Relaxed point defects in SbV5Zn6Li6O24 (P1)

Each is one defect in a periodic cell, named by the atoms that it adds and removes. Nearby atoms may have rearranged, and its site needn't be the most stable one. Unless it was free, the lattice is the bulk crystal's, which may come from another functional.

One O vacancy (Li12O47Sb2V10Zn12), relaxed in r2SCAN:
83
Lattice="-6.0865 3.6881 -7.4831 5.3978 -4.7152 -7.4866 4.6992 -17.8169 -14.9753" pbc="T T T"
O 2.394 -17.362 -27.162
Zn 2.968 -17.482 -25.322
O 3.574 -15.807 -24.513
Li 5.729 -18.519 -23.936
V 4.068 -15.895 -22.861
O 5.371 -17.013 -22.739
O 1.289 -13.848 -22.661
O 4.583 -14.382 -22.265
O 0.57 -11.202 -22.147
V 1.825 -12.358 -22.002
O 2.773 -16.482 -21.913
Li 1.085 -15.556 -21.671
Zn 6.796 -16.881 -21.456
Zn 0.249 -9.718 -20.937
Sb 8.646 -19.484 -20.702
O 7.033 -18.554 -20.512
Li 5.234 -14.212 -20.385
O 2.246 -12.517 -20.338
O 0.734 -15.138 -19.776
O 4.239 -17.863 -19.557
O 1.563 -9.477 -19.5
O 3.875 -15.101 -19.287
Zn 2.247 -14.088 -19.162
Li 2.486 -11.072 -19.117
V 4.016 -16.584 -18.44
V 1.313 -8.169 -18.389
Li -1.638 -9.481 -18.185
O 8.199 -16.824 -18.128
O 3.516 -11.01 -17.528
O -0.157 -8.42 -17.55
O 5.293 -16.487 -17.305
O 2.089 -13.376 -17.339
O 2.586 -8.062 -17.258
O -0.618 -4.971 -17.329
Zn 6.834 -17.666 -17.052
O 4.858 -13.312 -16.794
V 3.386 -12.48 -16.632
Li 5.195 -15.045 -15.971
Li 2.426 -6.661 -15.842
Zn -0.516 -7.962 -15.703
O -2.233 -7.045 -15.401
O 4.674 -9.156 -15.137
O 0.404 -3.578 -15.055
O 3.554 -15.323 -14.983
O 3.104 -12.093 -14.983
O 0.817 -6.889 -14.874
O 6.184 -11.729 -14.405
Li 4.457 -10.856 -14.158
Zn -1.205 -3.841 -13.997
Sb 0.251 -6.112 -13.208
Li -2.817 -1.25 -12.872
O 1.392 -10.73 -12.674
O -1.3 -2.5 -12.634
O 4.678 -13.776 -12.518
O 1.912 -5.454 -12.516
O 4.128 -10.364 -12.296
O 0.133 -7.741 -12.188
O -4.234 -1.989 -11.771
Zn 5.633 -9.316 -11.682
V 2.637 -10.625 -11.495
V -0.039 -2.329 -11.467
Li 1.807 -4.856 -10.734
O 0.112 -3.828 -10.642
Zn 0.926 -7.956 -10.477
O 2.327 -9.341 -10.402
O -0.343 -1.051 -10.371
O 3.238 -3.732 -10.109
O 1.65 -6.409 -9.501
Zn -1.283 -4.541 -9.495
O -3.261 -0.243 -9.3
V -4.706 0.657 -9.2
Li 3.698 -9.085 -8.995
Zn 2.851 -3.314 -8.28
O 1.173 -2.395 -7.997
V 2.119 -6.502 -7.859
O 3.372 -7.685 -7.667
O 2.687 -4.998 -7.284
O -1.382 -1.764 -7.197
V -0.151 -2.935 -7.044
Zn -1.865 -0.352 -5.942
O 0.326 -3.081 -5.403
Li 0.9 -1.436 -4.492
O 1.586 -1.611 -2.656
